Relaxed structures from a DFT study of Mo on Se's site beside a vacancy of Se across the layer in free-standing monolayer 2H-MoSe2

They can include metastable forms and reference structures, such as a clean host or a free molecule. Learned potentials proposed many of the starting structures, and made any amorphous part.

A slab (Mo37Se70), relaxed in HSE06:
107
Lattice="19.6876 0 0 -9.8438 17.05 0 0 0 19" pbc="T T F"
Se 3.358 1.815 7.762
Se 16.331 1.817 7.763
Se 9.844 1.874 7.85
Se 6.595 1.872 7.85
Se 13.093 1.872 7.85
Se -1.616 4.642 7.92
Se 1.615 4.64 7.921
Se 4.928 4.736 7.863
Se 8.21 4.746 7.852
Se 11.477 4.746 7.852
Se 14.759 4.736 7.863
Se -3.28 7.537 7.911
Se 0 7.503 7.94
Se 3.279 7.536 7.911
Se 6.566 7.602 7.879
Se 9.843 7.615 7.871
Se 13.121 7.603 7.879
Se -4.932 10.425 7.907
Se -1.641 10.368 7.919
Se 1.641 10.368 7.919
Se 4.932 10.425 7.907
Se 8.211 10.472 7.897
Se 11.476 10.472 7.897
Se -3.283 13.233 7.902
Se 0 13.213 7.899
Se 3.284 13.233 7.902
Se -6.593 13.318 7.913
Se 6.593 13.318 7.913
Se 9.844 13.356 7.921
Se -4.91 16.08 7.889
Se -1.633 16.064 7.872
Se 1.633 16.064 7.872
Se 4.911 16.081 7.889
Se -8.26 16.281 7.955
Se 8.261 16.281 7.956
Mo 3.34 0.042 9.548
Mo 16.348 0.043 9.548
Mo 1.786 2.683 9.511
Mo 17.903 2.686 9.512
Mo 4.959 2.827 9.488
Mo 8.219 2.839 9.499
Mo 11.469 2.84 9.498
Mo 14.729 2.828 9.488
Mo 3.295 5.621 9.543
Mo 16.391 5.622 9.543
Mo 6.576 5.688 9.51
Mo 9.843 5.7 9.504
Mo 13.111 5.688 9.51
Mo 4.926 8.515 9.547
Mo 14.761 8.515 9.546
Mo 8.208 8.554 9.53
Mo 11.479 8.554 9.53
Mo -1.635 14.181 9.541
Mo 1.635 14.182 9.541
Mo -3.257 17.034 9.519
Mo 0 17.032 9.514
Mo 3.257 17.034 9.519
Mo -0.001 5.609 9.597
Mo -1.641 8.469 9.573
Mo 1.64 8.468 9.573
Mo -3.281 11.343 9.557
Mo 0 11.324 9.561
Mo 3.281 11.343 9.557
Mo -6.573 11.401 9.552
Mo 6.573 11.401 9.553
Mo 9.844 11.425 9.552
Mo -4.914 14.207 9.551
Mo 4.914 14.207 9.552
Mo -8.215 14.308 9.568
Mo 8.215 14.308 9.568
Mo 0.001 0.259 9.664
Mo 0.002 2.401 11.049
Se 3.367 1.884 11.21
Se 6.595 1.892 11.152
Se 9.844 1.889 11.154
Se 13.093 1.892 11.152
Se 16.321 1.885 11.209
Se -1.648 4.603 11.224
Se 1.645 4.601 11.224
Se 4.967 4.709 11.16
Se 8.217 4.736 11.152
Se 11.47 4.736 11.152
Se 14.72 4.709 11.16
Se -3.303 7.524 11.2
Se 0 7.525 11.229
Se 3.302 7.523 11.2
Se 6.581 7.576 11.177
Se 9.844 7.59 11.169
Se 13.106 7.576 11.176
Se -4.937 10.417 11.197
Se -1.646 10.382 11.21
Se 1.646 10.381 11.21
Se 4.937 10.417 11.197
Se 8.212 10.448 11.193
Se 11.476 10.448 11.193
Se -3.275 13.245 11.199
Se 0 13.235 11.197
Se 3.275 13.245 11.199
Se -6.578 13.307 11.203
Se 6.578 13.308 11.203
Se 9.844 13.337 11.206
Se -4.881 16.1 11.192
Se -1.627 16.09 11.176
Se 1.627 16.09 11.176
Se 4.881 16.101 11.192
Se -8.213 16.251 11.238
Se 8.213 16.252 11.238

A slab (Mo37Se70, charge -1, net moment 1 μB), relaxed in HSE06:
107
Lattice="19.6876 0 0 -9.8438 17.05 0 0 0 19" pbc="T T F"
Se 3.345 1.812 7.762
Se 16.343 1.812 7.762
Se 6.587 1.874 7.844
Se 9.844 1.878 7.845
Se 13.101 1.874 7.844
Se 8.205 4.741 7.847
Se 11.484 4.741 7.847
Se -1.593 4.623 7.92
Se 1.593 4.622 7.921
Se 4.91 4.73 7.86
Se 14.778 4.731 7.86
Se -3.267 7.538 7.899
Se 3.267 7.538 7.898
Se 0 7.566 7.886
Se 6.559 7.593 7.871
Se 9.844 7.604 7.863
Se 13.13 7.593 7.871
Se -4.927 10.422 7.892
Se -1.643 10.393 7.9
Se 1.644 10.393 7.9
Se 4.928 10.422 7.892
Se 8.209 10.46 7.884
Se 11.48 10.459 7.884
Se -3.283 13.244 7.886
Se 0 13.231 7.883
Se 3.284 13.244 7.886
Se -6.587 13.309 7.897
Se 6.588 13.31 7.897
Se 9.844 13.339 7.904
Se -4.91 16.081 7.877
Se -1.633 16.074 7.862
Se 1.634 16.074 7.862
Se 4.91 16.081 7.877
Se -8.25 16.258 7.928
Se 8.253 16.259 7.929
Mo 3.337 0.027 9.536
Mo 16.351 0.028 9.536
Mo 1.755 2.654 9.511
Mo 17.933 2.655 9.511
Mo 4.949 2.818 9.483
Mo 8.215 2.837 9.493
Mo 11.473 2.837 9.493
Mo 14.739 2.818 9.483
Mo 3.279 5.627 9.53
Mo 16.41 5.627 9.53
Mo 6.568 5.681 9.502
Mo 9.844 5.693 9.497
Mo 13.12 5.681 9.503
Mo -4.917 8.514 9.533
Mo 4.918 8.514 9.532
Mo 8.205 8.545 9.518
Mo 11.483 8.545 9.518
Mo 0.001 11.346 9.543
Mo -6.569 11.393 9.537
Mo -3.282 11.357 9.54
Mo 3.283 11.357 9.54
Mo 6.571 11.394 9.537
Mo 9.844 11.413 9.536
Mo -4.913 14.206 9.537
Mo -1.635 14.192 9.528
Mo 1.636 14.192 9.528
Mo 4.914 14.207 9.537
Mo -8.213 14.29 9.55
Mo 8.214 14.291 9.55
Mo -3.259 17.036 9.511
Mo 0 17.036 9.506
Mo 3.26 17.035 9.511
Mo 0.003 0.22 9.636
Mo 0 5.729 9.572
Mo -1.634 8.5 9.553
Mo 1.635 8.5 9.553
Se 6.587 1.891 11.146
Se 9.844 1.89 11.147
Se 13.101 1.891 11.146
Mo 0 2.294 11.085
Se 4.944 4.708 11.148
Se 8.211 4.734 11.144
Se 11.477 4.734 11.145
Se 14.744 4.708 11.148
Se 3.35 1.874 11.201
Se 16.337 1.875 11.201
Se -1.613 4.592 11.194
Se 1.613 4.592 11.194
Se -3.284 7.528 11.181
Se 3.285 7.528 11.181
Se 0.001 7.587 11.238
Se 6.572 7.571 11.163
Se 9.844 7.584 11.157
Se 13.117 7.571 11.163
Se -4.931 10.416 11.181
Se -1.647 10.404 11.192
Se 1.648 10.404 11.192
Se 4.932 10.416 11.18
Se 8.21 10.44 11.177
Se 11.479 10.44 11.177
Se 0.001 13.248 11.183
Se -6.576 13.299 11.186
Se -3.275 13.252 11.185
Se 3.276 13.252 11.185
Se 6.577 13.3 11.186
Se 9.844 13.324 11.187
Se -4.884 16.097 11.182
Se -1.628 16.095 11.167
Se 1.629 16.095 11.167
Se 4.885 16.097 11.182
Se -8.215 16.23 11.221
Se 8.217 16.231 11.22

A slab (Mo37Se70, charge -1, net moment 1 μB), relaxed in HSE06:
107
Lattice="19.6876 0 0 -9.8438 17.05 0 0 0 19" pbc="T T F"
Se 3.347 1.817 7.762
Se 16.341 1.817 7.764
Se 6.588 1.878 7.846
Se 9.844 1.883 7.848
Se 13.1 1.878 7.847
Se 8.205 4.745 7.85
Se 11.483 4.745 7.85
Se -1.595 4.627 7.921
Se 1.595 4.628 7.92
Se 4.911 4.734 7.861
Se 14.777 4.734 7.863
Se -3.267 7.542 7.9
Se 3.267 7.543 7.899
Se 0 7.569 7.887
Se 6.559 7.596 7.872
Se 9.844 7.608 7.865
Se 13.129 7.596 7.873
Se -4.927 10.426 7.893
Se -1.643 10.397 7.901
Se 1.643 10.397 7.9
Se 4.927 10.426 7.893
Se 8.208 10.463 7.884
Se 11.479 10.463 7.884
Se -3.283 13.247 7.887
Se 0 13.235 7.885
Se 3.282 13.248 7.887
Se -6.587 13.313 7.897
Se 6.587 13.313 7.897
Se 9.844 13.344 7.903
Se -4.908 16.085 7.877
Se -1.633 16.079 7.864
Se 1.633 16.079 7.864
Se 4.908 16.085 7.878
Se -8.25 16.262 7.927
Se 8.249 16.262 7.927
Mo 3.338 0.031 9.536
Mo 16.349 0.031 9.537
Mo 1.757 2.66 9.51
Mo 17.931 2.66 9.513
Mo 4.95 2.822 9.485
Mo 8.215 2.842 9.496
Mo 11.472 2.842 9.497
Mo 14.738 2.822 9.486
Mo 3.279 5.632 9.531
Mo 16.409 5.632 9.532
Mo 6.568 5.685 9.504
Mo 9.844 5.697 9.5
Mo 13.12 5.685 9.505
Mo -4.918 8.518 9.534
Mo 4.918 8.518 9.533
Mo 8.205 8.549 9.519
Mo 11.483 8.549 9.52
Mo 0 11.35 9.544
Mo -6.57 11.398 9.537
Mo -3.282 11.361 9.541
Mo 3.282 11.361 9.541
Mo 6.57 11.398 9.537
Mo 9.844 11.417 9.536
Mo -4.913 14.21 9.538
Mo -1.636 14.195 9.53
Mo 1.636 14.195 9.53
Mo 4.913 14.21 9.538
Mo -8.214 14.295 9.548
Mo 8.213 14.295 9.548
Mo -3.259 17.039 9.512
Mo 0 17.04 9.509
Mo 3.259 17.039 9.513
Mo -0.001 0.224 9.633
Mo 0 5.73 9.572
Mo -1.635 8.504 9.554
Mo 1.635 8.504 9.553
Se 6.587 1.895 11.149
Se 13.1 1.895 11.15
Mo 0.001 2.293 11.085
Se 4.943 4.713 11.15
Se 8.21 4.739 11.147
Se 11.477 4.738 11.148
Se 3.349 1.878 11.201
Se 9.843 1.895 11.15
Se 16.337 1.877 11.203
Se -1.613 4.597 11.194
Se 1.614 4.597 11.193
Se 14.744 4.713 11.151
Se -3.284 7.533 11.182
Se 3.285 7.533 11.182
Se 0 7.589 11.238
Se 6.571 7.576 11.164
Se 9.844 7.589 11.159
Se 13.116 7.576 11.165
Se -4.932 10.42 11.182
Se -1.647 10.408 11.193
Se 1.647 10.408 11.193
Se 4.932 10.42 11.181
Se 8.209 10.445 11.177
Se 11.478 10.445 11.177
Se -6.577 13.304 11.186
Se -3.276 13.256 11.186
Se 0 13.251 11.184
Se 3.276 13.256 11.186
Se 6.577 13.304 11.186
Se 9.844 13.329 11.186
Se -4.884 16.1 11.182
Se -1.629 16.098 11.169
Se 1.628 16.098 11.169
Se 4.884 16.1 11.183
Se -8.217 16.235 11.218
Se 8.217 16.235 11.219

A slab (Mo37Se70, charge +2), relaxed in rev-vdW-DF2:
107
Lattice="19.8217 0 0 -9.9108 17.1661 0 0 0 19" pbc="T T F"
Se 3.247 1.889 7.805
Se 6.593 1.911 7.814
Se 9.911 1.908 7.814
Se 13.229 1.911 7.814
Se 16.575 1.889 7.805
Se -1.608 4.728 7.805
Se 1.608 4.728 7.805
Se 4.945 4.762 7.809
Se 8.258 4.767 7.802
Se 11.565 4.767 7.802
Se 14.877 4.762 7.809
Se -3.3 7.615 7.814
Se 0 7.612 7.836
Se 3.3 7.615 7.814
Se 6.606 7.628 7.802
Se 9.911 7.629 7.799
Se 13.217 7.629 7.802
Se -4.956 10.49 7.814
Se -1.652 10.484 7.822
Se 1.653 10.484 7.822
Se 4.957 10.49 7.814
Se 8.259 10.493 7.802
Se 11.563 10.493 7.802
Se -6.618 13.362 7.814
Se -3.309 13.354 7.822
Se 0 13.351 7.826
Se 3.31 13.354 7.822
Se 6.618 13.362 7.814
Se 9.911 13.364 7.81
Se -4.971 16.221 7.836
Se -1.657 16.216 7.822
Se 1.657 16.216 7.822
Se 4.971 16.221 7.836
Se -8.272 16.27 7.805
Se 8.273 16.27 7.805
Mo 0 0.033 9.523
Mo 3.268 0.021 9.505
Mo 6.6 0.012 9.495
Mo 9.911 0.005 9.492
Mo 13.223 0.012 9.495
Mo 16.555 0.021 9.505
Mo -1.624 2.845 9.523
Mo 1.624 2.844 9.523
Mo 4.928 2.857 9.482
Mo 8.252 2.866 9.483
Mo 11.57 2.866 9.483
Mo 14.894 2.857 9.482
Mo -3.286 5.7 9.482
Mo 0 5.68 9.505
Mo 3.287 5.7 9.482
Mo 6.605 5.72 9.477
Mo 9.911 5.724 9.475
Mo 13.217 5.721 9.477
Mo -1.658 8.57 9.495
Mo 1.658 8.57 9.495
Mo 4.957 8.574 9.483
Mo 8.261 8.582 9.476
Mo 11.562 8.582 9.475
Mo 14.866 8.574 9.483
Mo -3.308 11.442 9.492
Mo 0 11.437 9.496
Mo 3.308 11.442 9.492
Mo 6.616 11.448 9.484
Mo 9.911 11.447 9.478
Mo 13.207 11.448 9.484
Mo -8.269 14.331 9.483
Mo -4.969 14.306 9.495
Mo -1.658 14.309 9.496
Mo 1.658 14.309 9.496
Mo 4.97 14.306 9.495
Mo 8.27 14.331 9.483
Mo 0 1.908 11.058
Se 3.267 1.914 11.201
Se 6.597 1.921 11.162
Se 9.911 1.917 11.158
Se 13.226 1.921 11.162
Se 16.555 1.914 11.201
Se -1.639 4.733 11.201
Se 1.639 4.733 11.201
Se 4.956 4.769 11.151
Se 8.26 4.774 11.153
Se 11.562 4.774 11.153
Se 14.866 4.769 11.15
Se -3.31 7.613 11.162
Se 0 7.621 11.162
Se 3.31 7.613 11.162
Se 6.613 7.627 11.153
Se 9.911 7.629 11.151
Se 13.209 7.627 11.153
Se -4.964 10.485 11.158
Se -1.657 10.484 11.168
Se 1.657 10.484 11.168
Se 4.964 10.485 11.158
Se 8.264 10.487 11.154
Se 11.558 10.487 11.154
Se -3.311 13.35 11.168
Se -6.624 13.354 11.163
Se 0 13.351 11.166
Se 3.312 13.35 11.168
Se 6.625 13.354 11.163
Se 9.911 13.351 11.151
Se -8.283 16.242 11.201
Se -4.962 16.217 11.162
Se -1.654 16.22 11.168
Se 1.655 16.22 11.168
Se 4.963 16.217 11.162
Se 8.283 16.242 11.201

A slab (Mo37Se70, charge +1, net moment 1 μB), relaxed in rev-vdW-DF2:
107
Lattice="19.8217 0 0 -9.9108 17.1661 0 0 0 19" pbc="T T F"
Se 16.589 1.918 7.839
Se -1.615 4.826 7.752
Se 11.544 4.761 7.836
Se 14.864 4.769 7.823
Se -3.302 7.649 7.817
Se 9.887 7.616 7.831
Se 13.204 7.628 7.817
Se -4.947 10.495 7.82
Se -1.634 10.502 7.838
Se 8.243 10.479 7.836
Se 11.556 10.482 7.817
Se -6.589 13.343 7.817
Se -3.284 13.36 7.838
Se 9.91 13.35 7.823
Se -8.19 16.215 7.751
Se 8.305 16.27 7.84
Se 3.157 1.887 7.896
Se 6.557 1.909 7.866
Se 9.9 1.911 7.86
Se 13.236 1.92 7.856
Se 1.561 4.649 7.898
Se 4.898 4.736 7.874
Se 8.223 4.755 7.851
Se 0.012 7.632 7.857
Se 3.28 7.584 7.867
Se 6.578 7.606 7.851
Se 1.668 10.493 7.859
Se 4.954 10.479 7.86
Se 0.025 13.365 7.858
Se 3.333 13.366 7.868
Se 6.629 13.364 7.856
Se -4.947 16.221 7.856
Se -1.641 16.225 7.859
Se 1.679 16.23 7.868
Se 5 16.238 7.884
Mo 6.606 0.001 9.533
Mo 9.923 0.008 9.534
Mo 13.248 0.024 9.54
Mo 16.585 0.039 9.546
Mo 4.884 2.833 9.544
Mo 8.231 2.857 9.531
Mo 11.568 2.867 9.523
Mo 14.905 2.88 9.512
Mo -1.625 2.984 9.485
Mo -3.302 5.735 9.477
Mo -0.036 5.714 9.53
Mo 3.244 5.673 9.545
Mo 6.572 5.702 9.531
Mo 9.891 5.715 9.512
Mo 13.206 5.726 9.495
Mo -1.656 8.592 9.508
Mo 1.652 8.581 9.533
Mo 4.938 8.561 9.531
Mo 8.243 8.57 9.512
Mo 11.551 8.576 9.493
Mo 14.86 8.586 9.49
Mo -3.298 11.447 9.504
Mo 6.616 11.446 9.523
Mo 9.91 11.436 9.495
Mo 13.214 11.437 9.49
Mo 0.011 11.45 9.524
Mo 3.317 11.45 9.534
Mo -8.247 14.3 9.477
Mo -4.95 14.297 9.507
Mo -1.64 14.311 9.524
Mo 1.677 14.32 9.536
Mo 4.993 14.323 9.54
Mo 8.295 14.33 9.512
Mo -9.788 17.129 9.485
Mo -6.631 17.139 9.53
Mo 1.479 2.758 9.646
Mo -0.304 1.732 11.075
Se 3.207 1.866 11.249
Se 6.573 1.904 11.207
Se 9.907 1.919 11.198
Se 13.244 1.94 11.198
Se 16.612 1.953 11.224
Se 1.567 4.703 11.249
Se 4.914 4.744 11.208
Se -1.672 4.792 11.205
Se 8.241 4.765 11.197
Se 11.558 4.78 11.182
Se 14.867 4.796 11.164
Se -3.317 7.636 11.166
Se -0.015 7.643 11.192
Se 3.284 7.6 11.208
Se 6.596 7.615 11.197
Se 9.904 7.625 11.177
Se 13.207 7.634 11.165
Se -4.959 10.489 11.166
Se -1.654 10.496 11.185
Se 1.659 10.496 11.203
Se 4.964 10.481 11.198
Se 8.267 10.481 11.182
Se 11.563 10.482 11.165
Se -6.608 13.337 11.166
Se -3.299 13.346 11.185
Se 9.936 13.339 11.164
Se 0.013 13.359 11.198
Se 3.331 13.362 11.208
Se 6.651 13.361 11.198
Se -8.248 16.184 11.205
Se -4.95 16.193 11.192
Se -1.643 16.215 11.203
Se 1.674 16.23 11.207
Se 4.998 16.237 11.207
Se 8.347 16.274 11.224

A slab (Mo37Se70), relaxed in rev-vdW-DF2:
107
Lattice="19.8217 0 0 -9.9108 17.1661 0 0 0 19" pbc="T T F"
Se 3.377 1.834 7.74
Se 16.442 1.831 7.738
Se 6.638 1.888 7.831
Se 9.91 1.89 7.832
Se 13.183 1.888 7.831
Se 4.962 4.77 7.841
Se 8.266 4.78 7.832
Se 11.556 4.779 7.832
Se 14.861 4.769 7.841
Se -1.627 4.675 7.893
Se 1.63 4.677 7.892
Se -3.302 7.595 7.886
Se 0.001 7.556 7.918
Se 3.303 7.596 7.885
Se 6.612 7.656 7.857
Se 9.911 7.668 7.85
Se 13.211 7.656 7.857
Se -1.652 10.443 7.897
Se 1.652 10.443 7.896
Se -4.965 10.499 7.885
Se 4.965 10.5 7.884
Se 8.267 10.546 7.874
Se 11.555 10.546 7.875
Se -3.306 13.327 7.882
Se -0.001 13.308 7.88
Se 3.305 13.327 7.881
Se -6.635 13.411 7.89
Se 6.634 13.41 7.89
Se 9.911 13.45 7.9
Se -4.946 16.195 7.87
Se -1.645 16.178 7.853
Se 1.644 16.178 7.853
Se 4.944 16.194 7.87
Se -8.318 16.393 7.937
Se 8.315 16.392 7.935
Mo 1.803 2.725 9.509
Mo 18.016 2.719 9.507
Mo 4.988 2.848 9.489
Mo 14.833 2.846 9.489
Mo 8.273 2.862 9.503
Mo 11.548 2.862 9.503
Mo 3.317 5.67 9.54
Mo 6.622 5.73 9.511
Mo 9.911 5.741 9.506
Mo 13.201 5.729 9.511
Mo 16.507 5.668 9.54
Mo 4.96 8.577 9.546
Mo 8.264 8.615 9.53
Mo 11.559 8.615 9.53
Mo 14.863 8.576 9.546
Mo -1.647 14.282 9.544
Mo 1.646 14.282 9.544
Mo -3.281 17.155 9.523
Mo -0.001 17.151 9.519
Mo 3.28 17.154 9.523
Mo 3.36 0.049 9.551
Mo 16.461 0.047 9.55
Mo 0.002 5.643 9.594
Mo -1.653 8.529 9.572
Mo 1.654 8.53 9.572
Mo -3.303 11.423 9.558
Mo 0 11.404 9.562
Mo 3.303 11.424 9.558
Mo -6.616 11.482 9.553
Mo 6.616 11.482 9.552
Mo 9.911 11.506 9.552
Mo -4.948 14.306 9.554
Mo 4.947 14.305 9.553
Mo -8.266 14.409 9.568
Mo 8.265 14.408 9.567
Mo -0.003 0.259 9.673
Mo -0.003 2.398 11.059
Se 3.38 1.903 11.236
Se 6.636 1.909 11.179
Se 9.911 1.905 11.18
Se 13.185 1.909 11.178
Se 16.44 1.901 11.237
Se -1.659 4.639 11.244
Se 1.663 4.642 11.245
Se 4.998 4.747 11.182
Se 14.825 4.745 11.182
Se 8.272 4.772 11.177
Se 11.55 4.772 11.177
Se -3.324 7.578 11.223
Se 0.001 7.574 11.247
Se 3.325 7.58 11.223
Se 6.626 7.631 11.199
Se 9.911 7.644 11.192
Se 13.197 7.63 11.199
Se -4.971 10.49 11.22
Se -1.657 10.453 11.233
Se 1.657 10.454 11.233
Se 4.971 10.491 11.22
Se 8.268 10.523 11.215
Se 11.554 10.523 11.215
Se -3.298 13.338 11.224
Se 0 13.327 11.221
Se 3.298 13.337 11.224
Se -6.622 13.4 11.227
Se 6.622 13.399 11.227
Se 9.91 13.432 11.226
Se -4.917 16.214 11.217
Se -1.639 16.203 11.203
Se 1.638 16.203 11.203
Se 4.916 16.213 11.217
Se -8.268 16.359 11.262
Se 8.265 16.357 11.262

A slab (Mo37Se70, charge -1, net moment 1 μB), relaxed in rev-vdW-DF2:
107
Lattice="19.8217 0 0 -9.9108 17.1661 0 0 0 19" pbc="T T F"
Se 3.363 1.831 7.74
Se 16.459 1.831 7.743
Se 6.633 1.886 7.822
Se 9.911 1.89 7.827
Se 13.19 1.886 7.824
Se 4.945 4.762 7.837
Se 8.261 4.773 7.826
Se 11.562 4.773 7.827
Se 14.877 4.762 7.839
Se 6.603 7.647 7.849
Se 9.911 7.658 7.842
Se -1.645 16.184 7.844
Se 1.646 16.184 7.845
Se -1.607 4.661 7.896
Se 1.606 4.664 7.892
Se -3.29 7.595 7.875
Se 0 7.601 7.873
Se 3.29 7.596 7.873
Se 13.219 7.646 7.85
Se -4.96 10.496 7.873
Se -1.653 10.459 7.882
Se 1.652 10.46 7.882
Se 4.96 10.497 7.871
Se 8.264 10.535 7.863
Se 11.558 10.535 7.863
Se -3.305 13.334 7.868
Se 0 13.32 7.867
Se 3.304 13.335 7.868
Se -6.629 13.403 7.876
Se 6.629 13.404 7.876
Se 9.911 13.437 7.886
Se -4.947 16.195 7.861
Se 4.946 16.195 7.862
Se -8.31 16.375 7.913
Se 8.309 16.376 7.915
Mo 3.356 0.037 9.542
Mo 16.464 0.037 9.544
Mo 1.774 2.702 9.512
Mo 18.048 2.699 9.516
Mo 4.982 2.833 9.483
Mo 14.84 2.834 9.486
Mo 8.27 2.857 9.496
Mo 11.552 2.857 9.497
Mo 3.298 5.674 9.527
Mo 6.613 5.721 9.502
Mo 9.911 5.732 9.499
Mo 13.209 5.721 9.504
Mo 16.524 5.673 9.529
Mo -4.95 8.574 9.534
Mo 4.95 8.574 9.533
Mo 8.261 8.606 9.518
Mo 11.561 8.606 9.519
Mo -3.303 11.433 9.544
Mo 0 11.421 9.548
Mo 3.303 11.433 9.543
Mo -6.613 11.475 9.539
Mo 6.613 11.476 9.538
Mo 9.911 11.495 9.537
Mo -4.947 14.304 9.541
Mo -1.647 14.288 9.533
Mo 1.647 14.288 9.533
Mo 4.947 14.305 9.542
Mo -3.282 17.154 9.515
Mo 0 17.153 9.511
Mo 3.282 17.154 9.516
Mo 0.001 5.742 9.576
Mo -1.643 8.55 9.557
Mo 1.643 8.55 9.556
Mo -8.263 14.393 9.552
Mo 8.264 14.392 9.552
Mo 0.002 0.222 9.653
Mo 0.002 2.309 11.084
Se 3.367 1.896 11.228
Se 6.63 1.906 11.173
Se 9.91 1.904 11.173
Se 13.191 1.905 11.175
Se 16.454 1.895 11.231
Se -1.634 4.635 11.22
Se 1.635 4.636 11.218
Se 4.976 4.743 11.168
Se 14.845 4.743 11.171
Se 8.266 4.768 11.168
Se 11.555 4.768 11.169
Se -3.309 7.58 11.208
Se 3.309 7.581 11.206
Se 6.616 7.624 11.185
Se 9.911 7.637 11.18
Se 13.205 7.624 11.186
Se -4.965 10.488 11.206
Se -1.657 10.469 11.218
Se 1.657 10.469 11.218
Se 4.965 10.488 11.204
Se 8.265 10.515 11.2
Se 11.556 10.515 11.2
Se -3.298 13.342 11.212
Se 0 13.336 11.21
Se 3.298 13.342 11.212
Se -6.62 13.391 11.213
Se 6.621 13.391 11.213
Se 9.911 13.42 11.211
Se -4.92 16.21 11.207
Se -1.64 16.205 11.194
Se 1.639 16.205 11.195
Se 4.919 16.209 11.209
Se 8.271 16.339 11.25
Se 0.001 7.622 11.26
Se -8.27 16.34 11.251

A slab (Mo37Se70, charge -2), relaxed in rev-vdW-DF2:
107
Lattice="19.8217 0 0 -9.9108 17.1661 0 0 0 19" pbc="T T F"
Se 6.531 1.898 7.841
Se 9.872 1.898 7.828
Se 13.189 1.89 7.824
Se 16.493 1.861 7.76
Se 4.92 4.743 7.829
Se 1.625 4.813 7.758
Se 8.239 4.755 7.817
Se 11.564 4.757 7.812
Se 14.906 4.75 7.829
Se -3.257 7.568 7.841
Se 0.011 7.637 7.84
Se 6.597 7.634 7.812
Se 9.911 7.629 7.808
Se 13.236 7.618 7.817
Se 3.301 7.661 7.823
Se -4.928 10.462 7.828
Se -1.638 10.477 7.843
Se 1.658 10.506 7.835
Se 4.966 10.529 7.827
Se 8.258 10.515 7.817
Se 11.572 10.497 7.812
Se -6.579 13.338 7.824
Se -3.293 13.339 7.836
Se 0 13.351 7.841
Se 3.308 13.37 7.842
Se 6.637 13.423 7.84
Se 9.907 13.395 7.829
Se -8.207 16.214 7.761
Se -4.954 16.199 7.841
Se -1.671 16.207 7.843
Se 1.635 16.21 7.835
Se 4.943 16.218 7.84
Se 3.113 1.879 7.909
Se -1.531 4.617 7.909
Se 8.329 16.391 7.907
Mo 16.432 0.054 9.539
Mo 4.878 2.847 9.51
Mo 14.845 2.843 9.486
Mo 8.214 2.852 9.495
Mo 11.536 2.854 9.49
Mo -3.253 5.662 9.511
Mo 3.299 5.749 9.485
Mo 6.592 5.721 9.482
Mo 9.905 5.718 9.477
Mo 13.224 5.709 9.482
Mo 0.092 5.769 9.539
Mo -4.925 8.548 9.496
Mo -1.637 8.572 9.518
Mo 1.653 8.609 9.51
Mo 4.963 8.61 9.489
Mo 8.258 8.59 9.477
Mo 11.569 8.58 9.478
Mo -6.588 11.424 9.49
Mo -3.291 11.431 9.507
Mo 0.008 11.447 9.513
Mo 3.308 11.462 9.506
Mo 6.622 11.488 9.495
Mo 9.917 11.458 9.482
Mo -8.233 14.296 9.487
Mo -4.934 14.291 9.511
Mo -1.653 14.297 9.514
Mo 1.645 14.31 9.513
Mo 4.957 14.324 9.517
Mo 8.285 14.379 9.51
Mo -6.611 17.065 9.54
Mo -3.321 17.159 9.518
Mo -0.018 17.162 9.507
Mo 3.28 17.154 9.511
Mo 0.212 0.037 9.562
Mo 18.095 2.656 9.562
Mo 1.511 3.029 9.561
Mo -0.001 1.908 11.073
Se 6.61 7.634 11.15
Se 9.911 7.629 11.143
Se 3.138 1.9 11.177
Se 6.545 1.914 11.176
Se 9.877 1.913 11.165
Se 13.183 1.911 11.166
Se 16.448 1.9 11.242
Se -1.561 4.629 11.177
Se 1.682 4.833 11.241
Se 4.937 4.771 11.155
Se 8.244 4.771 11.151
Se 11.558 4.768 11.15
Se 14.874 4.751 11.156
Se -3.277 7.573 11.176
Se 13.22 7.615 11.151
Se 0.016 7.662 11.21
Se 3.323 7.655 11.165
Se -4.943 10.458 11.165
Se -1.645 10.484 11.183
Se 1.665 10.507 11.185
Se 4.977 10.517 11.164
Se 8.268 10.502 11.15
Se 11.565 10.486 11.15
Se -6.595 13.322 11.166
Se -3.296 13.331 11.186
Se 0 13.351 11.186
Se 3.306 13.36 11.182
Se 6.643 13.402 11.175
Se 9.922 13.367 11.156
Se -8.219 16.156 11.242
Se -4.934 16.183 11.211
Se -1.661 16.21 11.183
Se 1.63 16.215 11.185
Se 4.919 16.209 11.21
Se 8.333 16.359 11.178
